Relaxed point defects in Tl3InO6 (R-3)

Each is one defect in a periodic cell, named by the atoms that it adds and removes. Nearby atoms may have rearranged, and its site needn't be the most stable one. Unless it was free, the lattice is the bulk crystal's, which may come from another functional.

O in place of one Tl atom (In8O49Tl23, charge -1), loosely relaxed in r2SCAN:
80
Lattice="0 0 -11.3173 -9.407 5.4311 -3.7724 9.407 5.4311 -3.7724" pbc="T T T"
O 0.657 9.32 -17.509
In 4.698 8.144 -16.962
Tl -1.441 8.992 -16.497
O 2.834 8.364 -15.874
O -5.442 4.411 -14.308
O 3.921 4.413 -14.297
O -1.075 9.34 -14.301
O 7.69 5.403 -13.81
O 0.636 3.903 -13.74
O -1.625 5.649 -13.736
Tl 5.64 5.891 -13.707
Tl -3.826 5.982 -13.706
O 1.049 6.721 -13.688
Tl 2.454 8.458 -13.707
In 0.022 10.816 -13.229
Tl -1.435 3.621 -12.685
Tl -7.086 5.1 -12.723
Tl 2.352 5.073 -12.717
O -5.63 6.804 -12.684
O 3.853 6.837 -12.748
Tl -0.836 7.58 -12.686
O -3.021 7.95 -12.705
O 2.801 2.878 -12.135
O -3.61 4.228 -12.111
O 5.782 4.156 -12.079
O 0.821 9.135 -12.111
In 4.687 8.121 -11.252
In -0.013 0.105 -11.248
O -1.16 4.066 -10.594
O 1.869 5.246 -10.592
O -7.49 5.222 -10.489
O -0.755 7.169 -10.513
Tl 6.157 4.564 -9.952
O 1.106 1.243 -9.873
Tl 2.339 2.994 -9.93
Tl -3.174 4.573 -9.932
O -4.04 6.652 -9.92
O 3.047 8.356 -9.922
Tl 0.854 8.712 -9.905
O 5.289 6.622 -9.847
In 0.004 5.393 -9.423
O -5.18 4.183 -8.977
O 4.095 4.197 -9.013
Tl -6.114 6.314 -8.989
Tl 3.196 6.22 -8.912
Tl -2.377 7.844 -8.929
O -0.996 9.588 -8.942
O -2.806 2.337 -8.615
O 7.591 5.689 -8.388
O 1.098 6.986 -8.365
O -1.402 2.351 -8.288
O 1.171 4.031 -8.252
O -1.846 5.653 -8.324
In 4.725 2.731 -7.564
O -1.156 1.754 -6.99
O -5.887 6.616 -6.824
O 3.594 6.626 -6.757
O -2.902 7.893 -6.773
Tl 0.857 3.309 -6.292
O 5.715 4.062 -6.185
Tl -2.334 5.753 -6.17
Tl 7.112 5.765 -6.165
Tl 1.44 7.273 -6.184
O 3.108 2.931 -6.146
O -3.738 4.033 -6.133
In -4.744 8.111 -5.66
O -0.989 4.098 -5.216
Tl 3.833 4.889 -5.163
O -7.804 5.258 -5.179
O 1.639 5.258 -5.17
O -0.66 6.937 -5.17
Tl -2.461 2.423 -5.102
Tl -5.626 4.876 -5.139
O 0.999 1.6 -4.731
O -3.985 6.398 -4.582
O 5.45 6.427 -4.56
In 0.013 5.42 -3.795
O -2.833 2.508 -2.954
Tl 1.402 1.836 -2.473
O -0.632 1.542 -1.418

O in place of one Tl atom (In8O49Tl23, charge +2, atomic moments summing to 0.9 μB), loosely relaxed in r2SCAN:
80
Lattice="0 0 -11.3173 -9.407 5.4311 -3.7724 9.407 5.4311 -3.7724" pbc="T T T"
O 0.461 9.424 -17.407
Tl -1.461 8.913 -16.422
O 2.755 8.362 -15.938
O 3.789 4.339 -14.294
O -5.496 4.427 -14.311
O -1.106 9.34 -14.298
Tl 5.377 5.841 -13.766
O 0.611 3.878 -13.708
O -1.643 5.647 -13.742
Tl -3.845 5.982 -13.718
O 1.007 6.706 -13.709
Tl 2.415 8.433 -13.721
O 7.758 6.049 -13.543
In 0.037 10.793 -13.17
Tl -1.478 3.607 -12.703
Tl -7.061 5.107 -12.663
Tl 2.237 5.077 -12.673
O -5.641 6.826 -12.678
O 3.727 6.849 -12.699
Tl -0.862 7.547 -12.674
O -3.041 7.964 -12.724
O -3.657 4.226 -12.159
O 5.864 4.285 -12.199
O 2.823 2.897 -12.056
O 0.784 9.089 -12.103
In 0.075 0.109 -11.286
In 4.625 8.144 -11.252
O -1.207 4.168 -10.626
O 1.839 5.273 -10.547
O -0.787 7.236 -10.463
O -7.446 5.163 -10.442
Tl -3.21 4.672 -10.008
O 5.354 6.617 -9.96
O 1.171 1.237 -9.909
Tl 2.334 3.036 -9.894
Tl 6.173 4.564 -9.94
O -4.071 6.695 -9.881
O 3.034 8.342 -9.885
Tl 0.825 8.723 -9.899
In -0.028 5.438 -9.407
O -1.575 1.789 -9.022
O -5.114 4.148 -9.009
O 4.077 4.218 -9.029
O -2.809 2.32 -8.919
Tl -6.11 6.296 -8.944
Tl 3.207 6.262 -8.916
Tl -2.399 7.869 -8.877
O -1.05 9.644 -8.791
O 1.087 3.961 -8.313
O 7.562 5.646 -8.341
O -1.868 5.681 -8.303
O 1.076 7.005 -8.326
In 4.73 2.741 -7.561
O -5.857 6.6 -6.774
O 3.579 6.62 -6.762
O -0.729 1.673 -6.716
O -2.855 7.976 -6.716
Tl 0.875 3.262 -6.276
O 3.072 2.9 -6.187
O 5.69 4.062 -6.151
Tl -2.329 5.719 -6.171
Tl 1.409 7.276 -6.181
O -3.726 3.991 -6.146
Tl 7.109 5.761 -6.147
In 4.668 8.138 -5.676
In -4.739 8.108 -5.649
O -0.996 4.058 -5.207
Tl 3.779 4.849 -5.203
O -7.802 5.23 -5.214
O 1.616 5.207 -5.2
O -0.626 6.885 -5.196
Tl -2.425 2.374 -5.118
Tl -5.602 4.869 -5.134
O 1.081 1.54 -4.638
O -3.946 6.41 -4.591
O 5.397 6.406 -4.514
In 0.003 5.378 -3.798
O -2.852 2.458 -2.944
Tl 1.414 1.84 -2.446
O -0.641 1.551 -1.348

O in place of one In atom (In7O49Tl24, charge +1), loosely relaxed in r2SCAN:
80
Lattice="0 0 -11.3173 -9.407 5.4311 -3.7724 9.407 5.4311 -3.7724" pbc="T T T"
O 0.565 9.276 -17.35
Tl -1.372 8.957 -16.453
O 2.823 8.349 -15.891
In -0.011 5.401 -15.031
O -5.501 4.445 -14.322
O 3.932 4.429 -14.301
O -1.104 9.361 -14.28
O 7.887 5.513 -14.201
Tl 5.439 6 -13.755
Tl -3.852 5.975 -13.711
Tl 2.382 8.476 -13.717
O 0.612 3.843 -13.643
O -1.638 5.666 -13.624
O 0.978 6.715 -13.639
Tl -7.195 5.138 -12.786
Tl -1.474 3.6 -12.691
O -5.687 6.815 -12.724
O 3.649 6.848 -12.685
O -3.054 7.963 -12.717
Tl 2.265 5.088 -12.648
Tl -0.872 7.629 -12.631
O 5.992 4.324 -12.259
O 2.885 2.969 -12.08
O -3.607 4.201 -12.12
O 0.751 9.122 -12.083
In 4.74 8.108 -11.323
O -1.133 4.012 -10.513
O -7.501 5.203 -10.504
O 1.817 5.265 -10.479
O -0.805 7.396 -10.324
Tl -3.282 4.515 -9.957
Tl 6.188 4.559 -9.964
O -4.132 6.598 -9.972
O 5.384 6.589 -9.951
Tl 2.365 3.073 -9.889
O 3.135 8.297 -9.909
Tl 0.947 8.753 -9.862
O 0.982 1.41 -9.794
In -9.372 5.441 -9.42
In -0.025 5.518 -9.359
O -2.991 2.309 -8.994
O 4.088 4.238 -8.977
Tl -0.799 2.241 -8.944
O -5.259 4.191 -8.946
Tl -6.148 6.299 -8.917
Tl 3.268 6.302 -8.917
Tl -2.535 7.725 -8.876
O -1.041 9.786 -8.511
O 0.738 3.837 -8.256
O -1.93 5.587 -8.327
O 7.57 5.638 -8.32
O 1.114 7.021 -8.292
In 4.705 2.718 -7.575
O -0.743 1.711 -6.762
O -5.764 6.664 -6.772
O 3.612 6.576 -6.743
O -2.803 7.92 -6.748
O 3.106 2.971 -6.163
O -3.685 4 -6.167
Tl 7.014 5.828 -6.204
Tl 0.876 3.268 -6.131
O 5.817 3.99 -6.142
Tl -2.3 5.717 -6.128
Tl 1.445 7.244 -6.111
In 4.655 8.169 -5.684
O -7.721 5.191 -5.307
Tl -2.367 2.365 -5.18
Tl -5.554 4.891 -5.191
Tl 3.817 4.862 -5.167
O -0.995 4.09 -5.109
O 1.623 5.221 -5.107
O -0.662 6.874 -5.13
O 1.139 1.53 -4.555
O -3.922 6.444 -4.567
O 5.429 6.424 -4.581
O 8.806 5.282 -3.841
O -2.888 2.55 -3.009
Tl 1.421 1.776 -2.307
In 4.726 2.728 -1.895
O -0.772 1.497 -1.443

O in place of one In atom (In7O49Tl24, charge -1), loosely relaxed in r2SCAN:
80
Lattice="0 0 -11.3173 -9.407 5.4311 -3.7724 9.407 5.4311 -3.7724" pbc="T T T"
O 0.682 9.149 -17.205
Tl -1.407 9.069 -16.563
O 2.957 8.331 -15.778
O -8.795 5.655 -15.099
O -5.456 4.439 -14.255
O 3.933 4.444 -14.293
O -1.132 9.323 -14.288
O 0.696 4.01 -13.718
O -1.647 5.639 -13.723
Tl -3.853 6.002 -13.678
Tl 5.561 5.993 -13.661
O 0.979 6.789 -13.75
Tl 2.369 8.516 -13.678
O 7.713 5.682 -13.586
In -4.684 2.705 -13.167
Tl -1.482 3.629 -12.776
Tl -7.11 5.017 -12.699
Tl 2.302 5.153 -12.723
O -5.784 6.869 -12.683
O 3.687 6.862 -12.676
Tl -0.865 7.606 -12.705
O -3.094 7.903 -12.686
O 2.841 2.965 -12.125
O 5.792 4.198 -12.094
O -3.599 4.288 -12.102
O 0.758 9.163 -12.069
O -1.111 3.863 -10.558
O -0.745 7.045 -10.584
O 1.916 5.244 -10.531
O -7.561 5.252 -10.521
O 1.137 1.07 -10.302
Tl 2.51 3.072 -9.997
Tl -3.261 4.552 -9.929
Tl 6.152 4.552 -9.945
O -4.087 6.635 -9.888
O 5.257 6.659 -9.918
O 2.986 8.503 -9.864
Tl 0.802 8.682 -9.842
In 0.019 5.353 -9.489
In 9.375 5.421 -9.434
Tl -0.887 2.079 -9.066
O -1.007 9.458 -9.058
Tl -2.374 7.794 -8.971
O -3.116 2.567 -8.92
O -5.37 4.275 -8.902
O 4.113 4.258 -8.91
Tl -6.19 6.316 -8.897
Tl 3.259 6.326 -8.895
O 0.808 3.482 -8.512
O -1.835 5.59 -8.363
O 7.499 5.635 -8.359
O 1.12 6.829 -8.331
In 4.692 2.727 -7.518
In -4.739 2.762 -7.524
O -0.762 1.706 -6.81
O -2.897 7.911 -6.798
O -5.921 6.57 -6.669
O 3.581 6.636 -6.722
Tl 0.847 3.212 -6.224
Tl -2.323 5.752 -6.19
O 3.043 2.921 -6.141
O -3.702 4.032 -6.141
O 5.679 4.061 -6.147
Tl 7.179 5.754 -6.066
Tl 1.446 7.221 -6.109
Tl -2.399 2.362 -5.151
O -0.978 4.075 -5.2
O 1.622 5.197 -5.213
O -0.751 6.898 -5.172
Tl -5.531 4.894 -5.081
Tl 3.85 4.898 -5.145
O -7.831 5.46 -4.831
O 1.086 1.513 -4.569
O -3.973 6.44 -4.539
O 5.489 6.427 -4.533
In -0.019 5.436 -3.808
O -2.934 2.527 -3.033
Tl 1.368 1.903 -2.385
In 4.69 2.71 -1.892
O -0.687 1.683 -1.635

O in place of one In atom (In7O49Tl24, charge +2, atomic moments summing to 0.9 μB), loosely relaxed in r2SCAN:
80
Lattice="0 0 -11.3173 -9.407 5.4311 -3.7724 9.407 5.4311 -3.7724" pbc="T T T"
O 0.588 9.331 -17.313
Tl -1.374 8.956 -16.45
O 2.83 8.317 -15.886
In -0.007 5.4 -15.054
O 3.914 4.42 -14.304
O -5.481 4.463 -14.299
O -1.116 9.354 -14.274
O 7.883 5.54 -14.179
Tl 5.409 5.99 -13.756
O 0.611 3.84 -13.658
Tl -3.845 5.987 -13.719
O 0.972 6.714 -13.654
Tl 2.374 8.465 -13.706
O -1.63 5.662 -13.644
Tl -1.472 3.608 -12.702
Tl -7.136 5.091 -12.739
Tl 2.252 5.088 -12.666
O 3.632 6.844 -12.673
O -5.755 6.854 -12.728
O -3.072 7.933 -12.726
Tl -0.876 7.616 -12.632
O 5.991 4.325 -12.266
O 2.883 2.966 -12.074
O -3.609 4.225 -12.123
O 0.734 9.116 -12.075
In 4.713 8.119 -11.315
In -4.69 8.151 -11.333
O -1.132 3.981 -10.509
O -7.505 5.188 -10.504
O 1.837 5.278 -10.483
O -0.803 7.383 -10.323
Tl -3.294 4.523 -9.965
Tl 6.192 4.566 -9.969
O -4.129 6.601 -9.962
O 5.377 6.6 -9.957
Tl 2.452 3.119 -9.919
O 3.128 8.321 -9.888
Tl 0.941 8.757 -9.855
O 0.94 1.449 -9.771
In -9.379 5.428 -9.424
In -0.008 5.501 -9.389
O -3.054 2.319 -9.011
O 4.127 4.258 -8.955
Tl -0.901 2.276 -8.918
O -5.273 4.197 -8.947
Tl -6.145 6.296 -8.908
Tl 3.287 6.324 -8.906
Tl -2.513 7.713 -8.877
O -1.037 9.796 -8.478
O 0.817 3.724 -8.34
O -1.894 5.551 -8.334
O 7.563 5.66 -8.333
O 1.114 6.99 -8.287
O -0.725 1.716 -6.787
O -5.786 6.661 -6.756
O -2.803 7.905 -6.757
O 3.618 6.588 -6.742
O 3.109 2.966 -6.162
O -3.684 4.005 -6.166
Tl 7.018 5.823 -6.201
Tl 0.891 3.243 -6.125
O 5.833 3.985 -6.136
Tl -2.3 5.717 -6.135
Tl 1.449 7.255 -6.116
O -7.737 5.196 -5.266
Tl -2.379 2.376 -5.175
Tl -5.557 4.906 -5.181
Tl 3.818 4.864 -5.171
O -0.647 6.884 -5.155
O -0.984 4.082 -5.141
O 1.619 5.206 -5.141
O 1.139 1.508 -4.567
O 5.427 6.415 -4.579
O -3.923 6.452 -4.569
O 8.807 5.301 -3.818
O -2.875 2.551 -2.995
Tl 1.406 1.768 -2.316
In -4.736 2.734 -1.902
In 4.726 2.729 -1.903
O -0.777 1.501 -1.438

Tl in place of one O atom (In8O47Tl25, charge +3), loosely relaxed in r2SCAN:
80
Lattice="0 0 -11.3173 -9.407 5.4311 -3.7724 9.407 5.4311 -3.7724" pbc="T T T"
O 0.592 9.296 -17.342
Tl -1.477 8.881 -16.405
O 2.801 8.368 -15.84
O -5.535 4.449 -14.274
O 3.916 4.441 -14.276
O -1.115 9.383 -14.213
O -1.687 5.678 -13.895
O 0.586 3.876 -13.722
Tl 5.548 5.938 -13.697
Tl -3.918 6.013 -13.736
O 1 6.666 -13.699
Tl 2.415 8.421 -13.691
O 7.804 5.645 -13.588
In -4.756 2.746 -13.125
Tl -1.517 3.715 -12.884
In 0.064 10.702 -12.913
Tl 2.289 5.099 -12.653
O 3.739 6.827 -12.669
O -5.74 6.867 -12.651
Tl -0.866 7.46 -12.666
Tl -7.123 5.117 -12.61
O -3.062 7.869 -12.645
O -0.715 1.611 -12.381
O 2.816 2.951 -12.11
O 5.851 4.204 -12.074
O -3.634 4.304 -12.131
O 0.833 8.975 -12.071
In -4.697 8.14 -11.261
O -1.136 4.288 -10.76
O -0.758 7.163 -10.476
O -7.606 5.232 -10.439
O 1.89 5.205 -10.444
O 1.107 1.242 -10.083
Tl -0.774 2.362 -10.03
Tl -3.314 4.638 -9.955
O 5.528 6.628 -10.042
Tl 2.47 3.05 -9.925
O 3.129 8.317 -9.882
Tl 0.901 8.609 -9.913
Tl 6.131 4.449 -9.848
O -4.11 6.669 -9.835
In 0.018 5.47 -9.337
O -2.922 2.535 -8.992
O -5.327 4.228 -8.952
O -1.012 9.555 -8.953
O 4.117 4.267 -8.879
Tl -6.186 6.31 -8.896
Tl 3.313 6.328 -8.904
Tl -2.402 7.826 -8.893
O 0.587 3.542 -8.43
O -1.888 5.628 -8.342
O 7.571 5.73 -8.268
O 1.136 6.955 -8.296
In -4.678 2.75 -7.564
Tl -1.487 1.215 -7.534
In 0.055 10.661 -7.532
O -5.896 6.634 -6.741
O 3.624 6.655 -6.731
O -2.851 7.942 -6.729
Tl 0.931 3.302 -6.249
Tl -2.345 5.735 -6.184
O 3.051 2.917 -6.143
O -3.719 4.017 -6.108
O 5.693 4.045 -6.115
Tl 1.471 7.277 -6.142
Tl 7.087 5.766 -6.037
O -0.958 3.958 -5.275
O -7.833 5.189 -5.264
O 1.646 5.216 -5.223
O -0.647 6.855 -5.227
Tl -5.622 4.893 -5.136
Tl 3.84 4.89 -5.133
Tl -2.538 2.461 -4.948
O 1.004 1.57 -4.604
O -3.996 6.421 -4.588
O 5.449 6.448 -4.51
In 0.036 5.378 -3.841
O -2.879 2.489 -2.862
Tl 1.388 1.844 -2.345
In 4.674 2.716 -1.898

Tl in place of one O atom (In8O47Tl25, charge +5), loosely relaxed in r2SCAN:
80
Lattice="0 0 -11.3173 -9.407 5.4311 -3.7724 9.407 5.4311 -3.7724" pbc="T T T"
O 0.793 9.413 -17.404
Tl -1.378 8.99 -16.459
O 5.952 6.547 -15.815
O 2.907 8.243 -15.832
In 0.007 5.415 -15.055
O -1.166 9.47 -14.351
O -5.36 4.377 -14.287
Tl -3.773 5.879 -13.738
Tl 5.698 5.935 -13.732
O 0.689 3.938 -13.631
O 8.001 5.668 -13.611
O -1.542 5.864 -13.581
O 1.059 6.646 -13.573
Tl 2.37 8.405 -13.636
Tl 2.611 5.042 -12.897
O -5.979 6.858 -12.883
O 3.815 6.793 -12.757
O -3.273 7.917 -12.818
Tl -1.067 7.923 -12.757
Tl -6.944 4.961 -12.587
Tl -1.788 2.677 -12.237
O 5.845 4.251 -12.21
O 2.978 2.965 -12.149
O -3.524 4.125 -12.143
O 0.66 9.113 -12.124
Tl -0.214 5.207 -11.954
O 0.113 1.814 -11.808
In 4.719 8.101 -11.301
O 1.573 5.162 -10.624
O -7.525 5.16 -10.47
O -0.743 7.039 -10.506
O -1.22 4.004 -10.417
Tl 2.348 3.111 -10.074
Tl 6.016 4.561 -10.045
O -4.136 6.565 -9.998
Tl 0.886 8.578 -9.993
Tl -3.374 4.537 -9.917
O 5.341 6.622 -9.891
O 3.044 8.236 -9.92
O -1.049 9.556 -9.065
O -3.064 2.486 -8.965
O 3.952 4.26 -8.966
In 0.001 5.364 -9.02
O -5.384 4.176 -8.885
Tl -6.17 6.254 -8.855
Tl -2.458 7.726 -8.938
Tl -0.941 2.102 -8.799
Tl 3.321 6.336 -8.824
O 0.763 3.415 -8.432
O 7.49 5.526 -8.439
O -1.93 5.594 -8.25
O 1.19 6.877 -8.194
In 4.534 2.622 -7.632
In 0.027 10.619 -7.608
O -2.704 7.945 -6.759
O -5.778 6.599 -6.709
O -0.759 1.754 -6.645
O 3.721 6.479 -6.628
Tl 6.946 5.488 -6.387
O 2.981 2.803 -6.188
O 5.585 3.852 -6.165
Tl 0.841 3.201 -6.059
O -3.726 3.973 -6.113
Tl -2.298 5.732 -6.091
Tl 1.504 7.239 -6.043
In -4.58 8.077 -5.71
In 4.738 8.058 -5.667
In 0.018 0.026 -5.639
Tl 3.762 4.715 -5.204
Tl -5.566 4.831 -5.16
O -7.764 5.098 -5.227
O 1.613 5.144 -5.153
Tl -2.4 2.379 -5.126
O -1.023 4.131 -5.105
O -0.551 6.966 -5.12
O -3.869 6.387 -4.56
O 1.098 1.475 -4.443
O 4.147 4.38 -3.123
O -2.718 2.304 -2.946
Tl 1.499 1.822 -2.301

In in place of one O atom (In9O47Tl24, charge +5), loosely relaxed in r2SCAN:
80
Lattice="0 0 -11.3173 -9.407 5.4311 -3.7724 9.407 5.4311 -3.7724" pbc="T T T"
O 0.815 9.354 -17.398
Tl -1.389 8.927 -16.439
O 6.231 6.683 -15.783
O 2.966 8.208 -15.801
O -1.195 9.443 -14.353
O -5.357 4.332 -14.281
Tl 5.773 5.968 -13.766
Tl -3.771 5.881 -13.731
O -1.517 5.979 -13.58
O 1.207 6.38 -13.577
Tl 2.384 8.382 -13.649
O 0.082 3.633 -13.523
O 7.983 5.556 -13.536
O -5.995 6.846 -12.919
Tl 2.79 5.095 -12.753
O 3.893 6.878 -12.772
O -3.327 7.953 -12.822
Tl -1.17 7.999 -12.69
Tl -6.921 4.92 -12.613
In -1.616 2.819 -12.346
O 2.893 3.027 -12.232
O -3.43 4.142 -12.208
O 5.786 4.247 -12.206
O 0.684 9.039 -12.189
Tl -0.112 5.355 -11.951
O 0.167 1.847 -11.351
O 1.639 5.203 -10.596
O -1.201 4.067 -10.532
O -7.523 5.131 -10.502
O -0.748 7.091 -10.494
Tl 2.23 3.039 -10.115
Tl 5.972 4.583 -10.063
Tl -3.358 4.547 -9.991
O -4.147 6.583 -10.037
Tl 0.884 8.616 -9.983
O 5.312 6.642 -9.876
O 3.04 8.28 -9.924
O -3.016 2.525 -8.976
O 3.888 4.247 -9.015
In -0.027 5.387 -9.017
O -1.038 9.567 -9.032
Tl -0.895 2.104 -8.936
O -5.354 4.201 -8.908
Tl -6.173 6.244 -8.871
Tl -2.501 7.744 -8.94
Tl 3.283 6.324 -8.835
O 0.741 3.468 -8.435
O 7.501 5.482 -8.44
O -1.961 5.605 -8.283
O 1.182 6.883 -8.182
In 4.489 2.65 -7.654
In -4.642 2.729 -7.525
In 0.03 10.634 -7.545
O -0.771 1.718 -6.729
O -5.817 6.621 -6.714
O -2.72 7.911 -6.75
O 3.724 6.477 -6.594
Tl 6.988 5.514 -6.361
O 2.962 2.798 -6.194
O 5.577 3.893 -6.17
Tl 0.815 3.169 -6.111
O -3.719 3.985 -6.08
Tl -2.314 5.721 -6.105
Tl 1.517 7.19 -5.999
In 0.016 0.01 -5.699
In 4.821 8.041 -5.652
In -4.597 8.077 -5.731
O -1.027 4.099 -5.165
Tl 3.737 4.698 -5.2
O -7.809 5.171 -5.235
Tl -2.38 2.344 -5.13
Tl -5.585 4.838 -5.139
O 1.588 5.086 -5.091
O -0.559 6.907 -5.097
O -3.925 6.389 -4.551
O 1.082 1.448 -4.473
In -0.049 5.299 -3.708
O 4.203 4.436 -3.132
O -2.643 2.307 -2.947
Tl 1.447 1.834 -2.31
